Relaxed structures from a DFT study of Mn on Ga's site at the threading edge (a-type) dislocation in GaN (P63mc)

They can include metastable forms and reference structures, such as a clean host or a free molecule. Learned potentials proposed many of the starting structures, and made any amorphous part.

The defect in the dipole's cell (Ga339MnN340, net moment 4 μB), relaxed in r2SCAN:
680
Lattice="27.1054 0 -0.0001 1.511 27.6512 -0.0001 0 0 10.3674" pbc="T T T"
Ga 16.191 1.611 0
Ga 19.523 1.554 -0.001
Ga 12.821 1.766 0.001
Ga 26.251 1.757 -0.001
Ga 2.558 1.936 -0.001
Ga 9.428 1.943 0
Ga 4.122 4.736 0
Ga 7.867 4.75 0.001
Ga 17.972 9.802 0
Ga 14.906 9.935 0.002
Ga 11.892 10.128 0.002
Ga 16.487 12.674 0.003
Ga 13.498 12.892 0.002
Ga 10.523 13.123 0.002
Ga 7.511 13.287 0
Ga 18.039 15.377 0.013
Ga 15.079 15.656 0.005
Ga 12.079 15.861 0.006
Ga 2.89 15.976 0
Ga 9.044 16.014 0.004
Ga 5.965 16.056 0.002
Ga 16.755 18.393 0.022
Ga 13.71 18.601 0.01
Ga 1.264 18.685 0.001
Ga 10.628 18.745 0.006
Ga 4.374 18.796 0.002
Ga 7.507 18.815 0.004
Ga 18.886 21.116 0.017
Ga 23.254 21.154 0.003
Ga 15.594 21.275 0.007
Ga 12.349 21.443 0.004
Ga 2.659 21.49 -0.001
Ga 9.123 21.539 0.002
Ga 5.896 21.557 0.001
Ga 21.043 23.703 0.009
Ga 17.533 23.894 0.01
Ga 24.554 23.926 0.005
Ga 14.152 24.07 0.004
Ga 27.953 24.105 0
Ga 4.201 24.243 0
Ga 10.814 24.223 0.002
Ga 7.51 24.283 0.001
Ga 19.35 26.493 0.001
Ga 22.724 26.498 0
Ga 15.945 26.659 0.004
Ga 26.145 26.671 0.002
Ga 2.446 26.844 0.001
Ga 12.558 26.834 0.002
Ga 5.838 26.993 -0.001
Ga 9.179 26.989 0
N 17.975 9.813 1.945
N 21.076 9.781 1.941
N 14.902 9.949 1.949
N 24.166 9.867 1.94
N 11.875 10.143 1.947
N 27.208 10.059 1.94
N 3.032 10.38 1.923
N 8.94 10.418 1.926
N 5.986 10.651 1.901
N 19.521 12.56 1.932
N 22.565 12.594 1.927
N 16.497 12.697 1.944
N 25.576 12.783 1.934
N 13.505 12.912 1.948
N 1.431 13.072 1.935
N 10.53 13.135 1.941
N 4.434 13.296 1.929
N 7.523 13.315 1.931
N 21.02 15.314 1.897
N 18.036 15.422 1.942
N 24.013 15.481 1.92
N 15.078 15.68 1.949
N 26.967 15.788 1.936
N 12.084 15.878 1.948
N 2.881 15.993 1.938
N 9.054 16.031 1.943
N 5.966 16.07 1.941
N 22.465 18.138 1.893
N 19.518 18.158 1.91
N 25.353 18.502 1.933
N 1.279 18.697 1.942
N 4.38 18.802 1.946
N 7.508 18.821 1.948
N 10.621 18.756 1.95
N 18.585 21.17 1.937
N 23.47 21.184 1.934
N 26.583 21.345 1.948
N 19.524 1.532 1.964
N 16.194 1.587 1.966
N 22.861 1.577 1.965
N 12.819 1.744 1.966
N 26.254 1.729 1.964
N 2.562 1.911 1.967
N 9.424 1.922 1.968
N 5.997 2.086 1.974
N 17.882 4.277 1.96
N 21.166 4.266 1.959
N 24.474 4.338 1.959
N 14.586 4.369 1.962
N 0.732 4.498 1.962
N 11.242 4.532 1.965
N 4.169 4.708 1.972
N 7.818 4.724 1.973
N 19.524 7.009 1.952
N 22.734 7.033 1.951
N 16.322 7.071 1.955
N 25.954 7.15 1.952
N 13.118 7.209 1.957
N 2.091 7.364 1.951
N 9.89 7.411 1.954
N 5.209 7.797 1.951
N 6.778 7.807 1.952
N 16.674 18.438 1.953
N 13.68 18.619 1.952
N 15.497 21.296 1.957
N 12.321 21.444 1.957
N 2.68 21.485 1.952
N 9.117 21.536 1.956
N 5.901 21.551 1.954
N 21.036 23.644 1.985
N 17.516 23.889 1.974
N 24.563 23.906 1.969
N 14.142 24.058 1.965
N 27.96 24.084 1.961
N 4.202 24.224 1.961
N 10.813 24.208 1.963
N 7.511 24.267 1.962
N 19.354 26.463 1.972
N 22.719 26.464 1.971
N 15.942 26.637 1.968
N 26.146 26.64 1.966
N 2.446 26.816 1.964
N 12.558 26.811 1.966
N 5.834 26.967 1.967
N 9.183 26.965 1.968
Ga 20.996 17.116 2.542
Ga 19.907 19.95 2.51
Ga 22.134 19.966 2.486
Ga 17.853 0.675 2.592
Ga 21.196 0.675 2.591
Ga 14.473 0.826 2.594
Ga 24.589 0.827 2.593
Ga 0.891 1.002 2.593
Ga 11.087 1.001 2.595
Ga 4.31 1.171 2.591
Ga 7.682 1.17 2.592
Ga 16.218 3.437 2.592
Ga 19.522 3.381 2.591
Ga 22.833 3.425 2.591
Ga 12.881 3.586 2.593
Ga 26.188 3.568 2.591
Ga 2.484 3.752 2.596
Ga 9.499 3.766 2.597
Ga 5.996 3.966 2.597
Ga 17.908 6.121 2.592
Ga 21.136 6.108 2.59
Ga 14.685 6.214 2.592
Ga 24.374 6.18 2.59
Ga 0.528 6.336 2.589
Ga 11.447 6.375 2.592
Ga 3.817 6.533 2.591
Ga 8.173 6.552 2.594
Ga 19.519 8.848 2.592
Ga 16.4 8.913 2.595
Ga 22.649 8.872 2.591
Ga 25.753 8.987 2.592
Ga 13.32 9.053 2.597
Ga 1.697 9.19 2.595
Ga 10.288 9.244 2.598
Ga 4.607 9.555 2.589
Ga 7.375 9.57 2.59
Ga 17.977 11.645 2.593
Ga 21.055 11.611 2.587
Ga 24.124 11.7 2.587
Ga 14.94 11.792 2.597
Ga 27.146 11.902 2.588
Ga 11.942 11.994 2.595
Ga 3.002 12.2 2.59
Ga 8.969 12.239 2.593
Ga 5.984 12.407 2.592
Ga 19.508 14.378 2.582
Ga 22.559 14.415 2.572
Ga 16.49 14.529 2.599
Ga 25.572 14.614 2.584
Ga 13.519 14.76 2.596
Ga 1.431 14.902 2.589
Ga 10.525 14.967 2.595
Ga 4.442 15.1 2.593
Ga 7.503 15.119 2.595
Ga 18.041 17.245 2.593
Ga 23.994 17.299 2.572
Ga 15.12 17.525 2.602
Ga 26.927 17.623 2.588
Ga 12.111 17.716 2.597
Ga 2.856 17.815 2.592
Ga 5.949 17.891 2.593
Ga 9.05 17.855 2.595
Ga 16.988 20.257 2.595
Ga 25.084 20.317 2.587
Ga 13.863 20.449 2.592
Ga 28.224 20.521 2.587
Ga 4.308 20.629 2.59
Ga 7.506 20.65 2.591
Ga 10.695 20.586 2.592
Ga 19.162 22.921 2.6
Ga 22.911 22.939 2.595
Ga 15.768 23.116 2.59
Ga 26.321 23.16 2.586
Ga 2.565 23.313 2.588
Ga 12.438 23.276 2.591
Ga 5.867 23.384 2.59
Ga 9.148 23.37 2.591
Ga 21.036 25.549 2.591
Ga 17.601 25.722 2.594
Ga 24.477 25.736 2.592
Ga 14.21 25.893 2.594
Ga 27.889 25.914 2.592
Ga 10.84 26.049 2.592
Ga 4.171 26.063 2.591
Ga 7.509 26.11 2.591
N 17.912 6.125 4.545
N 21.129 6.114 4.544
N 14.709 6.214 4.545
N 24.349 6.184 4.542
N 0.447 6.326 4.539
N 11.532 6.361 4.542
N 3.56 6.491 4.521
N 8.435 6.509 4.523
N 19.515 8.841 4.536
N 16.401 8.902 4.539
N 22.643 8.864 4.534
N 13.337 9.037 4.539
N 25.739 8.973 4.532
N 1.659 9.17 4.53
N 10.33 9.22 4.534
N 4.536 9.54 4.501
N 7.45 9.555 4.503
N 17.965 11.627 4.531
N 21.054 11.595 4.526
N 24.135 11.68 4.525
N 14.933 11.776 4.538
N 27.153 11.885 4.529
N 11.938 11.974 4.538
N 3 12.195 4.522
N 8.975 12.233 4.526
N 5.986 12.372 4.512
N 19.495 14.345 4.512
N 22.581 14.377 4.504
N 16.485 14.518 4.535
N 25.584 14.602 4.522
N 13.513 14.742 4.541
N 1.439 14.892 4.528
N 10.519 14.956 4.536
N 4.449 15.084 4.528
N 7.497 15.103 4.53
N 21.024 17.024 4.469
N 18.074 17.237 4.523
N 23.985 17.294 4.501
N 15.145 17.512 4.548
N 26.916 17.614 4.531
N 12.119 17.705 4.544
N 2.853 17.807 4.535
N 9.048 17.847 4.54
N 5.947 17.885 4.538
N 21.816 19.88 4.542
N 24.937 20.309 4.543
N 28.179 20.523 4.545
N 4.295 20.634 4.545
N 10.707 20.587 4.55
N 7.505 20.654 4.547
N 17.849 0.698 4.56
N 21.199 0.7 4.559
N 14.473 0.849 4.558
N 24.588 0.855 4.556
N 0.889 1.031 4.557
N 11.087 1.025 4.559
N 4.314 1.204 4.562
N 7.677 1.202 4.563
N 19.521 3.397 4.552
N 22.831 3.444 4.552
N 16.218 3.453 4.553
N 12.889 3.6 4.554
N 26.179 3.587 4.552
N 2.471 3.767 4.56
N 9.512 3.777 4.562
N 5.996 4.025 4.573
N 20.25 19.87 4.56
N 17.14 20.245 4.556
N 13.91 20.447 4.554
N 19.211 22.942 4.573
N 22.864 22.965 4.565
N 15.789 23.125 4.561
N 26.301 23.174 4.554
N 2.558 23.331 4.552
N 12.444 23.289 4.557
N 5.865 23.4 4.552
N 9.148 23.384 4.553
N 21.035 25.581 4.568
N 17.607 25.741 4.563
N 24.471 25.76 4.56
N 14.212 25.915 4.559
N 27.886 25.942 4.556
N 4.173 26.091 4.557
N 7.508 26.132 4.556
N 10.837 26.074 4.559
Ga 4.882 7.716 5.085
Ga 7.108 7.729 5.087
Ga 16.191 1.612 5.184
Ga 19.523 1.555 5.183
Ga 22.863 1.605 5.182
Ga 12.821 1.766 5.184
Ga 26.251 1.756 5.183
Ga 2.557 1.936 5.183
Ga 9.428 1.943 5.184
Ga 5.997 2.12 5.181
Ga 17.883 4.292 5.181
Ga 21.164 4.282 5.181
Ga 14.592 4.383 5.18
Ga 24.467 4.356 5.179
Ga 0.712 4.512 5.177
Ga 11.262 4.542 5.178
Ga 4.122 4.736 5.184
Ga 7.867 4.751 5.185
Ga 19.522 7.013 5.181
Ga 22.72 7.038 5.179
Ga 16.333 7.073 5.181
Ga 13.165 7.206 5.18
Ga 25.91 7.15 5.177
Ga 1.944 7.355 5.178
Ga 10.041 7.399 5.181
Ga 17.972 9.804 5.184
Ga 21.073 9.774 5.181
Ga 14.907 9.939 5.185
Ga 24.162 9.857 5.181
Ga 27.191 10.05 5.181
Ga 11.892 10.128 5.186
Ga 3.01 10.378 5.178
Ga 8.966 10.415 5.18
Ga 5.987 10.575 5.167
Ga 19.516 12.542 5.18
Ga 22.574 12.574 5.176
Ga 16.492 12.687 5.186
Ga 25.583 12.771 5.178
Ga 13.498 12.893 5.187
Ga 1.439 13.061 5.18
Ga 10.524 13.123 5.186
Ga 4.448 13.268 5.182
Ga 7.511 13.286 5.184
Ga 21.03 15.265 5.16
Ga 18.047 15.415 5.181
Ga 24.011 15.473 5.171
Ga 15.075 15.66 5.192
Ga 26.974 15.772 5.179
Ga 12.078 15.861 5.19
Ga 2.89 15.976 5.184
Ga 9.044 16.014 5.188
Ga 5.965 16.056 5.185
Ga 19.637 18.102 5.17
Ga 22.408 18.118 5.158
Ga 16.732 18.41 5.201
Ga 25.32 18.481 5.183
Ga 13.701 18.603 5.194
Ga 1.266 18.686 5.185
Ga 10.624 18.745 5.19
Ga 4.375 18.796 5.186
Ga 7.506 18.815 5.188
Ga 18.854 21.116 5.196
Ga 23.213 21.14 5.18
Ga 15.582 21.282 5.19
Ga 26.502 21.337 5.18
Ga 12.345 21.444 5.188
Ga 2.655 21.49 5.183
Ga 9.121 21.54 5.186
Ga 5.894 21.557 5.185
Ga 21.036 23.703 5.192
Ga 17.53 23.897 5.193
Ga 24.549 23.919 5.189
Ga 14.15 24.073 5.188
Ga 27.951 24.103 5.184
Ga 4.2 24.243 5.183
Ga 10.813 24.224 5.186
Ga 7.51 24.283 5.184
Ga 19.349 26.494 5.185
Ga 22.723 26.497 5.184
Ga 15.944 26.66 5.188
Ga 26.144 26.669 5.185
Ga 2.445 26.844 5.184
Ga 12.557 26.835 5.186
Ga 5.837 26.993 5.183
Ga 9.179 26.989 5.184
N 19.523 1.532 7.148
N 16.194 1.586 7.15
N 22.86 1.576 7.148
N 12.82 1.743 7.15
N 26.254 1.729 7.147
N 17.882 4.277 7.143
N 21.166 4.265 7.142
N 24.474 4.338 7.143
N 14.586 4.368 7.145
N 0.732 4.498 7.146
N 11.242 4.532 7.149
N 19.524 7.008 7.136
N 22.734 7.032 7.135
N 16.321 7.07 7.138
N 25.955 7.149 7.136
N 13.118 7.209 7.14
N 2.092 7.364 7.135
N 9.89 7.411 7.138
N 5.209 7.797 7.135
N 6.778 7.806 7.136
N 17.975 9.811 7.128
N 21.076 9.779 7.124
N 14.903 9.949 7.132
N 24.168 9.864 7.124
N 11.875 10.143 7.131
N 27.208 10.059 7.124
N 3.033 10.379 7.106
N 8.94 10.418 7.109
N 5.986 10.651 7.084
N 19.522 12.555 7.115
N 22.568 12.588 7.112
N 16.498 12.696 7.126
N 25.577 12.781 7.117
N 13.506 12.912 7.132
N 1.432 13.071 7.118
N 10.53 13.135 7.125
N 4.435 13.296 7.113
N 7.524 13.315 7.115
N 21.028 15.291 7.08
N 18.041 15.415 7.112
N 24.015 15.479 7.104
N 15.081 15.679 7.135
N 26.968 15.787 7.12
N 12.086 15.878 7.131
N 2.882 15.993 7.122
N 9.056 16.032 7.127
N 5.967 16.07 7.125
N 19.559 18.112 7.088
N 22.485 18.135 7.069
N 16.698 18.43 7.141
N 25.359 18.502 7.119
N 13.688 18.618 7.136
N 1.282 18.698 7.126
N 4.381 18.802 7.13
N 7.51 18.821 7.132
N 10.624 18.756 7.134
N 18.598 21.15 7.129
N 23.467 21.183 7.109
N 15.502 21.292 7.142
N 26.583 21.347 7.13
N 12.323 21.443 7.141
N 2.681 21.485 7.135
N 9.118 21.535 7.14
N 5.901 21.551 7.138
N 14.144 24.057 7.149
N 27.96 24.084 7.144
N 4.202 24.224 7.144
N 10.814 24.207 7.147
N 7.511 24.267 7.146
N 26.146 26.64 7.149
N 2.447 26.816 7.148
N 2.563 1.911 7.151
N 9.424 1.922 7.152
N 5.997 2.086 7.158
N 4.169 4.708 7.155
N 7.818 4.724 7.157
N 21.036 23.64 7.168
N 17.519 23.883 7.158
N 24.564 23.905 7.152
N 19.354 26.461 7.156
N 22.718 26.463 7.155
N 15.944 26.634 7.152
N 12.559 26.81 7.15
N 5.834 26.967 7.151
N 9.184 26.965 7.151
Ga 21.035 17.09 7.717
Ga 19.924 19.926 7.687
Ga 22.156 19.952 7.682
Ga 17.853 0.674 7.776
Ga 21.195 0.674 7.775
Ga 14.474 0.825 7.778
Ga 24.589 0.827 7.776
Ga 0.891 1.002 7.777
Ga 11.087 1 7.779
Ga 4.31 1.171 7.775
Ga 7.682 1.17 7.775
Ga 16.218 3.436 7.776
Ga 19.522 3.381 7.775
Ga 22.833 3.425 7.774
Ga 12.881 3.585 7.777
Ga 26.188 3.568 7.775
Ga 2.484 3.752 7.779
Ga 9.499 3.766 7.781
Ga 5.996 3.966 7.781
Ga 17.908 6.121 7.775
Ga 21.136 6.108 7.774
Ga 14.684 6.213 7.776
Ga 24.374 6.179 7.773
Ga 0.528 6.335 7.773
Ga 11.447 6.374 7.775
Ga 3.817 6.533 7.775
Ga 8.173 6.552 7.777
Ga 19.519 8.847 7.776
Ga 16.399 8.912 7.779
Ga 22.649 8.87 7.774
Ga 25.754 8.986 7.776
Ga 13.32 9.053 7.78
Ga 1.697 9.19 7.778
Ga 10.288 9.244 7.781
Ga 4.608 9.555 7.773
Ga 7.375 9.57 7.773
Ga 17.976 11.643 7.777
Ga 21.056 11.608 7.77
Ga 24.126 11.697 7.771
Ga 14.94 11.791 7.779
Ga 27.147 11.901 7.772
Ga 11.942 11.995 7.778
Ga 3.003 12.2 7.774
Ga 8.97 12.24 7.777
Ga 5.984 12.407 7.775
Ga 19.509 14.371 7.766
Ga 22.566 14.405 7.762
Ga 16.494 14.527 7.78
Ga 25.575 14.612 7.767
Ga 13.521 14.761 7.78
Ga 1.432 14.902 7.773
Ga 10.527 14.967 7.779
Ga 4.442 15.1 7.777
Ga 7.504 15.12 7.779
Ga 18.06 17.224 7.781
Ga 24.005 17.295 7.763
Ga 15.131 17.525 7.784
Ga 26.932 17.623 7.773
Ga 12.116 17.716 7.781
Ga 2.858 17.815 7.776
Ga 5.951 17.891 7.777
Ga 9.052 17.855 7.779
Ga 16.993 20.253 7.782
Ga 25.086 20.319 7.767
Ga 13.866 20.449 7.777
Ga 1.119 20.521 7.769
Ga 4.309 20.629 7.773
Ga 7.507 20.65 7.775
Ga 10.697 20.586 7.776
Ga 19.166 22.913 7.782
Ga 22.913 22.938 7.778
Ga 15.77 23.114 7.775
Ga 26.322 23.161 7.77
Ga 2.565 23.313 7.772
Ga 12.439 23.275 7.775
Ga 5.868 23.384 7.774
Ga 9.148 23.37 7.775
Ga 21.036 25.547 7.775
Ga 17.603 25.718 7.778
Ga 24.477 25.736 7.775
Ga 14.21 25.892 7.778
Ga 27.89 25.915 7.775
Ga 10.841 26.049 7.776
Ga 4.171 26.063 7.775
Ga 7.509 26.11 7.775
N 20.994 17.052 9.617
N 17.849 0.697 9.743
N 21.199 0.701 9.742
N 14.474 0.848 9.742
N 24.589 0.856 9.739
N 0.89 1.031 9.741
N 11.088 1.024 9.743
N 4.315 1.204 9.746
N 7.678 1.201 9.747
N 19.521 3.397 9.736
N 22.831 3.444 9.735
N 16.218 3.452 9.737
N 12.889 3.599 9.738
N 26.179 3.587 9.736
N 2.471 3.767 9.744
N 9.512 3.777 9.745
N 17.912 6.125 9.729
N 21.129 6.114 9.727
N 14.708 6.213 9.729
N 24.349 6.184 9.726
N 0.446 6.327 9.723
N 11.531 6.36 9.726
N 3.56 6.491 9.704
N 8.435 6.508 9.706
N 19.516 8.84 9.72
N 16.401 8.901 9.722
N 22.643 8.864 9.718
N 13.336 9.035 9.722
N 25.737 8.975 9.716
N 1.659 9.17 9.713
N 10.329 9.22 9.718
N 4.536 9.54 9.685
N 7.45 9.555 9.686
N 17.966 11.624 9.716
N 21.056 11.593 9.709
N 24.131 11.684 9.71
N 14.928 11.769 9.721
N 27.152 11.886 9.713
N 11.937 11.974 9.722
N 2.999 12.195 9.705
N 8.975 12.233 9.709
N 5.985 12.372 9.696
N 19.496 14.337 9.697
N 22.568 14.389 9.695
N 16.476 14.498 9.717
N 25.58 14.603 9.706
N 13.512 14.742 9.725
N 1.438 14.892 9.712
N 10.52 14.956 9.72
N 4.449 15.084 9.711
N 7.497 15.103 9.714
N 18.076 17.166 9.72
N 23.969 17.295 9.692
N 15.158 17.511 9.729
N 26.911 17.614 9.715
N 12.125 17.705 9.728
N 2.852 17.807 9.719
N 9.05 17.847 9.724
N 5.948 17.885 9.721
N 21.892 19.904 9.719
N 17.164 20.233 9.74
N 24.957 20.313 9.723
N 13.918 20.445 9.738
N 28.186 20.523 9.728
N 4.297 20.634 9.729
N 10.71 20.587 9.733
N 7.506 20.654 9.731
N 22.874 22.973 9.749
N 15.794 23.119 9.745
N 26.304 23.176 9.739
N 2.559 23.331 9.736
N 12.446 23.288 9.74
N 5.866 23.4 9.736
N 9.149 23.383 9.737
N 17.608 25.738 9.746
N 24.474 25.764 9.742
N 14.213 25.912 9.743
N 27.887 25.943 9.74
N 4.173 26.091 9.74
N 7.509 26.132 9.74
N 10.838 26.073 9.742
N 5.996 4.025 9.757
N 20.365 19.88 9.799
N 19.219 22.941 9.753
N 21.037 25.581 9.751
Ga 4.882 7.716 10.269
Ga 7.108 7.729 10.271
Ga 21.012 15.291 10.339
Mn 19.586 18.173 10.315
Ga 22.863 1.605 10.366
Ga 5.997 2.12 10.364
Ga 17.883 4.291 10.365
Ga 21.164 4.281 10.364
Ga 14.592 4.382 10.364
Ga 24.467 4.356 10.362
Ga 0.712 4.512 10.361
Ga 11.262 4.542 10.362
Ga 19.523 7.012 10.364
Ga 22.72 7.038 10.363
Ga 16.333 7.071 10.365
Ga 13.164 7.205 10.364
Ga 25.909 7.151 10.361
Ga 1.944 7.356 10.362
Ga 10.04 7.399 10.364
Ga 21.073 9.773 10.365
Ga 24.161 9.86 10.364
Ga 27.191 10.051 10.365
Ga 3.009 10.378 10.361
Ga 8.966 10.415 10.364
Ga 5.987 10.575 10.351
Ga 19.518 12.537 10.364
Ga 22.569 12.58 10.36
Ga 25.582 12.772 10.362
Ga 1.439 13.061 10.364
Ga 4.448 13.268 10.366
Ga 24.007 15.475 10.357
Ga 26.972 15.772 10.363
Ga 22.385 18.124 10.35
Ga 25.314 18.482 10.365
Ga 26.513 21.338 10.365
